Relaxed structures: Fm-3m K2SiF6(111) on Fd-3m Si(110)

4 cells of K2SiF6(111) on 5 of Si(110), with [10-1] along [001]; the film is strained by −0.8% and −2.8% in the plane and +1.5% along its normal. The learned potential PET-MAD placed the film on the substrate, for up to three pairs of terminations. DFT then relaxed up to 6 Å on each side of the interface, with the rest of the substrate held and the rest of the film rigid, and the same atoms of each slab alone.

The interface (96 F, 10 H, 32 K and 136 Si atoms), relaxed in r2SCAN+rVV10:
274
Lattice="0 5.431 0 -19.2015 0 0 0 0 56" pbc="T T F"
H -19.193 2.223 7.136
H -15.353 2.223 7.136
H -11.513 2.223 7.136
H -7.673 2.223 7.136
H -3.832 2.223 7.136
H -17.27 4.58 7.136
H -13.43 4.58 7.136
H -9.589 4.58 7.136
H -5.749 4.58 7.136
H -1.909 4.58 7.136
Si -17.274 0.02 8.351
Si -13.434 0.02 8.351
Si -9.593 0.02 8.351
Si -5.753 0.02 8.351
Si -1.913 0.02 8.351
Si -19.193 1.355 8.352
Si -15.353 1.355 8.352
Si -11.513 1.355 8.352
Si -7.672 1.355 8.352
Si -3.832 1.355 8.352
Si -19.196 2.723 10.252
Si -15.355 2.723 10.252
Si -11.515 2.723 10.252
Si -7.675 2.723 10.252
Si -3.834 2.723 10.252
Si -17.275 4.077 10.25
Si -13.434 4.077 10.25
Si -9.594 4.077 10.25
Si -5.754 4.077 10.25
Si -1.913 4.077 10.25
Si -17.279 0.004 12.166
Si -13.439 0.004 12.166
Si -9.598 0.004 12.166
Si -5.758 0.004 12.166
Si -1.918 0.004 12.166
Si -19.198 1.359 12.164
Si -15.357 1.359 12.164
Si -11.517 1.359 12.164
Si -7.677 1.359 12.164
Si -3.836 1.359 12.164
Si -15.361 2.716 14.079
Si -11.521 2.716 14.079
Si -7.681 2.716 14.079
Si -3.84 2.716 14.079
Si 0 2.716 14.079
Si -17.281 4.073 14.079
Si -13.441 4.073 14.079
Si -9.601 4.073 14.079
Si -5.76 4.073 14.079
Si -1.92 4.073 14.079
Si -17.281 0 15.999
Si -13.441 0 15.999
Si -9.601 0 15.999
Si -5.76 0 15.999
Si -1.92 0 15.999
Si -15.361 1.358 15.999
Si -11.521 1.358 15.999
Si -7.681 1.358 15.999
Si -3.84 1.358 15.999
Si 0 1.358 15.999
Si -15.361 2.716 17.919
Si -11.521 2.716 17.919
Si -7.681 2.716 17.919
Si -3.84 2.716 17.919
Si 0 2.716 17.919
Si -17.281 4.073 17.919
Si -13.441 4.073 17.919
Si -9.601 4.073 17.919
Si -5.76 4.073 17.919
Si -1.92 4.073 17.919
Si -17.281 0 19.839
Si -13.441 0 19.839
Si -9.601 0 19.839
Si -5.76 0 19.839
Si -1.92 0 19.839
Si -15.361 1.358 19.839
Si -11.521 1.358 19.839
Si -7.681 1.358 19.839
Si -3.84 1.358 19.839
Si 0 1.358 19.839
Si -15.361 2.716 21.759
Si -11.521 2.716 21.759
Si -7.681 2.716 21.759
Si -3.84 2.716 21.759
Si 0 2.716 21.759
Si -17.281 4.073 21.759
Si -13.441 4.073 21.759
Si -9.601 4.073 21.759
Si -5.76 4.073 21.759
Si -1.92 4.073 21.759
Si -17.281 0 23.68
Si -13.441 0 23.68
Si -9.601 0 23.68
Si -5.76 0 23.68
Si -1.92 0 23.68
Si -15.361 1.358 23.68
Si -11.521 1.358 23.68
Si -7.681 1.358 23.68
Si -3.84 1.358 23.68
Si 0 1.358 23.68
Si -15.356 2.701 25.608
Si -11.518 2.715 25.599
Si -7.684 2.715 25.599
Si -3.845 2.7 25.608
Si -0.001 2.746 25.584
Si -17.273 4.08 25.602
Si -13.439 4.058 25.597
Si -9.601 4.095 25.628
Si -5.762 4.056 25.594
Si -1.929 4.082 25.603
Si -17.319 0.062 27.511
Si -1.883 0.06 27.515
Si -15.315 1.281 27.515
Si -11.564 1.317 27.516
Si -7.637 1.317 27.515
Si -3.887 1.282 27.518
Si -0.001 1.469 27.539
Si -9.601 0.028 27.559
Si -13.427 5.305 27.582
Si -5.774 5.305 27.575
Si -11.542 3.135 28.943
Si -7.65 3.134 28.944
Si -15.217 3.038 29.021
Si -3.977 3.034 29.03
Si -1.802 3.747 29.04
Si -17.391 3.754 29.04
Si -9.596 4.246 29.576
Si -19.194 2.418 29.71
Si -13.396 4.293 29.757
Si -5.799 4.298 29.75
K -14.478 0.711 32.631
K -4.898 0.718 32.64
F -9.905 0.71 32.843
F -12 1.897 32.781
F -2.391 1.922 32.786
F -16.801 2.215 32.785
F -7.201 2.234 32.781
F -14.706 3.411 32.77
K -9.694 3.415 32.776
F -5.108 3.427 32.802
K -0.097 3.45 32.813
F -16.798 4.618 32.769
F -7.203 4.636 32.824
F -11.988 4.916 32.817
F -2.393 4.945 32.783
F -0.302 0.712 32.856
Si -16.097 3.421 33.73
Si -11.316 0.706 33.763
Si -1.726 0.718 33.76
Si -6.506 3.421 33.758
F -12.714 0.71 34.735
F -3.13 0.717 34.719
F -15.41 2.232 34.732
F -5.819 2.215 34.738
F -17.474 3.429 34.742
F -15.407 4.62 34.716
F -10.652 1.909 34.77
F -1.059 1.907 34.781
F -7.884 3.408 34.762
F -5.812 4.604 34.764
F -10.636 4.958 34.789
F -1.065 4.956 34.783
K -17.718 0.711 34.983
K -8.128 0.702 34.987
K -12.932 3.423 34.983
K -3.347 3.428 34.988
K -11.307 0.712 37.236
K -1.706 0.712 37.236
K -16.108 3.428 37.236
K -6.507 3.428 37.236
F -16.342 0.719 37.436
F -6.741 0.719 37.436
F -18.402 1.897 37.436
F -8.801 1.897 37.436
F -13.62 2.23 37.438
F -4.019 2.23 37.438
F -11.542 3.434 37.436
F -1.941 3.434 37.436
F -13.602 4.613 37.436
F -4.001 4.613 37.436
F -18.42 4.945 37.438
F -8.819 4.945 37.438
Si -17.721 0.709 38.422
Si -8.121 0.709 38.422
Si -12.921 3.424 38.422
Si -3.32 3.424 38.422
F -19.101 0.7 39.408
F -9.501 0.7 39.408
F -17.022 1.903 39.407
F -7.421 1.903 39.407
F -12.24 2.236 39.409
F -2.64 2.236 39.409
F -14.301 3.415 39.408
F -4.7 3.415 39.408
F -12.222 4.618 39.407
F -2.621 4.618 39.407
F -17.041 4.951 39.409
F -7.44 4.951 39.409
K -14.536 0.706 39.611
K -4.935 0.706 39.611
K -9.736 3.421 39.611
K -0.135 3.421 39.611
K -17.708 0.712 41.869
K -8.107 0.712 41.869
K -12.907 3.428 41.869
K -3.307 3.428 41.869
F -13.142 0.719 42.069
F -3.541 0.719 42.069
F -15.202 1.897 42.069
F -5.601 1.897 42.069
F -10.419 2.23 42.071
F -0.819 2.23 42.071
F -17.942 3.434 42.069
F -8.341 3.434 42.069
F -10.402 4.613 42.069
F -0.801 4.613 42.069
F -15.22 4.945 42.071
F -5.619 4.945 42.071
Si -14.521 0.709 43.055
Si -4.92 0.709 43.055
Si -9.721 3.424 43.055
Si -0.12 3.424 43.055
F -15.901 0.7 44.04
F -6.3 0.7 44.04
F -13.822 1.903 44.04
F -4.221 1.903 44.04
F -18.641 2.236 44.042
F -9.04 2.236 44.042
F -11.101 3.415 44.04
F -1.5 3.415 44.04
F -18.622 4.618 44.04
F -9.021 4.618 44.04
F -13.84 4.951 44.042
F -4.24 4.951 44.042
K -11.336 0.706 44.243
K -1.735 0.706 44.243
K -16.136 3.421 44.243
K -6.535 3.421 44.243
K -14.52 0.707 46.506
K -4.919 0.707 46.506
K -9.719 3.423 46.506
K -0.118 3.423 46.506
F -9.955 0.71 46.772
F -0.354 0.71 46.772
F -12.027 1.901 46.77
F -2.426 1.901 46.77
F -16.826 2.231 46.766
F -7.225 2.231 46.766
F -14.755 3.425 46.772
F -5.155 3.425 46.772
F -16.827 4.617 46.77
F -7.226 4.617 46.77
F -12.025 4.947 46.766
F -2.424 4.947 46.766
Si -11.338 0.708 47.762
Si -1.737 0.708 47.762
Si -16.138 3.423 47.762
Si -6.538 3.423 47.762
F -12.732 0.705 48.719
F -3.132 0.705 48.719
F -10.646 1.907 48.726
F -1.045 1.907 48.726
F -15.446 2.22 48.721
F -5.845 2.22 48.721
F -17.533 3.42 48.719
F -7.932 3.42 48.719
F -15.446 4.623 48.726
F -5.845 4.623 48.726
F -10.645 4.935 48.721
F -1.045 4.935 48.721
K -17.757 0.706 48.889
K -8.157 0.706 48.889
K -12.957 3.422 48.889
K -3.356 3.422 48.889

The strained slab of Fm-3m K2SiF6(111) alone (96 F, 32 K and 16 Si atoms), relaxed in r2SCAN+rVV10:
144
Lattice="0 5.431 0 -19.2015 0 0 0 0 30.24" pbc="T T F"
K -14.494 0.692 6.999
K -4.893 0.692 6.999
K -9.694 3.408 6.999
K -0.093 3.408 6.999
F -9.916 0.692 7.156
F -0.315 0.692 7.156
F -12.006 1.895 7.153
F -2.405 1.895 7.153
F -16.806 2.205 7.153
F -7.206 2.205 7.153
F -14.716 3.407 7.156
F -5.115 3.407 7.156
F -16.806 4.611 7.153
F -7.205 4.611 7.153
F -12.006 4.92 7.153
F -2.405 4.92 7.153
Si -11.312 0.692 8.111
Si -1.711 0.692 8.111
Si -16.112 3.407 8.111
Si -6.511 3.407 8.111
F -12.695 0.692 9.105
F -3.095 0.692 9.105
F -10.623 1.885 9.108
F -1.022 1.885 9.108
F -15.424 2.214 9.108
F -5.823 2.214 9.108
F -17.496 3.408 9.105
F -7.895 3.408 9.105
F -15.423 4.601 9.108
F -5.822 4.601 9.108
F -10.623 4.929 9.108
F -1.022 4.929 9.108
K -17.73 0.692 9.356
K -8.13 0.692 9.356
K -12.93 3.407 9.356
K -3.329 3.407 9.356
K -11.304 0.696 11.615
K -1.704 0.696 11.615
K -16.105 3.411 11.615
K -6.504 3.411 11.615
F -16.339 0.703 11.815
F -6.738 0.703 11.815
F -18.399 1.881 11.815
F -8.798 1.881 11.815
F -13.617 2.213 11.818
F -4.016 2.213 11.818
F -11.539 3.418 11.815
F -1.938 3.418 11.815
F -13.599 4.596 11.815
F -3.998 4.596 11.815
F -18.417 4.929 11.818
F -8.816 4.929 11.818
Si -17.718 0.692 12.802
Si -8.118 0.692 12.802
Si -12.918 3.408 12.802
Si -3.317 3.408 12.802
F -19.098 0.683 13.787
F -9.498 0.683 13.787
F -17.019 1.886 13.787
F -7.418 1.886 13.787
F -12.237 2.22 13.788
F -2.637 2.22 13.788
F -14.298 3.399 13.787
F -4.697 3.399 13.787
F -12.219 4.602 13.787
F -2.618 4.602 13.787
F -17.038 4.935 13.788
F -7.437 4.935 13.788
K -14.533 0.689 13.99
K -4.932 0.689 13.99
K -9.733 3.405 13.99
K -0.132 3.405 13.99
K -17.705 0.696 16.248
K -8.104 0.696 16.248
K -12.904 3.411 16.248
K -3.304 3.411 16.248
F -13.139 0.703 16.448
F -3.538 0.703 16.448
F -15.199 1.881 16.448
F -5.598 1.881 16.448
F -17.939 3.418 16.448
F -8.338 3.418 16.448
F -10.399 4.596 16.448
F -0.798 4.596 16.448
F -10.416 2.213 16.45
F -0.816 2.213 16.45
F -15.217 4.929 16.45
F -5.616 4.929 16.45
Si -14.518 0.692 17.434
Si -4.918 0.692 17.434
Si -9.718 3.408 17.434
Si -0.117 3.408 17.434
F -15.898 0.683 18.42
F -6.297 0.683 18.42
F -13.819 1.886 18.419
F -4.218 1.886 18.419
F -18.638 2.22 18.421
F -9.037 2.22 18.421
F -11.098 3.399 18.42
F -1.497 3.399 18.42
F -18.619 4.602 18.419
F -9.018 4.602 18.419
F -13.837 4.935 18.421
F -4.237 4.935 18.421
K -11.333 0.689 18.623
K -1.732 0.689 18.623
K -16.133 3.405 18.623
K -6.532 3.405 18.623
K -14.517 0.691 20.885
K -4.916 0.691 20.885
K -9.716 3.407 20.885
K -0.115 3.407 20.885
F -12.024 1.885 21.149
F -2.423 1.885 21.149
F -16.823 2.215 21.145
F -7.222 2.215 21.145
F -16.824 4.6 21.149
F -7.223 4.6 21.149
F -12.022 4.931 21.145
F -2.421 4.931 21.145
F -9.952 0.693 21.151
F -0.351 0.693 21.151
F -14.752 3.409 21.151
F -5.152 3.409 21.151
Si -11.335 0.691 22.141
Si -1.734 0.691 22.141
Si -16.135 3.407 22.141
Si -6.535 3.407 22.141
F -12.729 0.689 23.098
F -3.129 0.689 23.098
F -10.643 1.891 23.105
F -1.042 1.891 23.105
F -15.443 2.204 23.1
F -5.842 2.204 23.1
F -17.53 3.404 23.098
F -7.929 3.404 23.098
F -15.443 4.606 23.105
F -5.843 4.606 23.105
F -10.642 4.919 23.1
F -1.042 4.919 23.1
K -17.754 0.69 23.269
K -8.154 0.69 23.269
K -12.954 3.406 23.269
K -3.353 3.406 23.269
